Relaxed crystal structures

Gd2AsCl2 (P-3m1), relaxed in r2SCAN+rVV10:
{"group": "P-3m1", "cell": {"a": 4.045, "c": 9.247}, "sites": [["Gd", "2d", "1/3", "2/3", 0.1755], ["As", "1a", 0, 0, 0], ["Cl", "2d", "1/3", "2/3", 0.652]]}

Ta2N3 (P-3m1), relaxed in r2SCAN+rVV10:
{"group": "P-3m1", "cell": {"a": 3.156, "c": 6.838}, "sites": [["Ta", "2d", "1/3", "2/3", 0.199], ["N", "1a", 0, 0, 0], ["N", "2d", "1/3", "2/3", 0.6787]]}
